Relaxed crystal structures

NaRh6As4 (P-6m2), relaxed in r2SCAN:
{"group": "P-6m2", "cell": {"a": 7.243, "c": 3.7}, "sites": [["Na", "1a", 0, 0, 0], ["Rh", "3j", 0.5362, 0.4638, 0], ["Rh", "3k", 0.2001, 0.7999, 0.5], ["As", "1c", "1/3", "2/3", 0], ["As", "3k", 0.8145, 0.1855, 0.5]]}

CaRh6As4 (P-6m2), relaxed in r2SCAN:
{"group": "P-6m2", "cell": {"a": 7.229, "c": 3.772}, "sites": [["Ca", "1a", 0, 0, 0], ["Rh", "3j", 0.5347, 0.4653, 0], ["Rh", "3k", 0.1999, 0.8001, 0.5], ["As", "1c", "1/3", "2/3", 0], ["As", "3k", 0.8118, 0.1882, 0.5]]}

HoRh6Ge4 (P-6m2), relaxed in r2SCAN:
{"group": "P-6m2", "cell": {"a": 7.151, "c": 3.801}, "sites": [["Ho", "1a", 0, 0, 0], ["Rh", "3j", 0.5333, 0.4667, 0], ["Rh", "3k", 0.1983, 0.8017, 0.5], ["Ge", "1c", "1/3", "2/3", 0], ["Ge", "3k", 0.8035, 0.1965, 0.5]]}

SrRh6Si4 (P-6m2), relaxed in r2SCAN:
{"group": "P-6m2", "cell": {"a": 7.023, "c": 3.787}, "sites": [["Sr", "1a", 0, 0, 0], ["Rh", "3j", 0.5333, 0.4667, 0], ["Rh", "3k", 0.201, 0.799, 0.5], ["Si", "1c", "1/3", "2/3", 0], ["Si", "3k", 0.7961, 0.2039, 0.5]]}

PrRh6P4 (P-6), relaxed in r2SCAN:
{"group": "P-6", "cell": {"a": 6.976, "c": 3.807}, "sites": [["Pr", "1a", 0, 0, 0], ["Rh", "3j", 0.5024, 0.0643, 0], ["Rh", "3k", 0.1807, 0.7821, 0.5], ["P", "1c", "1/3", "2/3", 0], ["P", "3k", 0.3784, 0.177, 0.5]]}

Rh6Sn4B (P63/mmc), relaxed in r2SCAN:
{"group": "P6_3/mmc", "cell": {"a": 5.614, "c": 13.752}, "sites": [["Rh", "12k", 0.1679, 0.3358, 0.0936], ["Sn", "2b", 0, 0, 0.25], ["Sn", "2c", "1/3", "2/3", 0.25], ["Sn", "4f", "1/3", "2/3", 0.5759], ["B", "2a", 0, 0, 0]]}
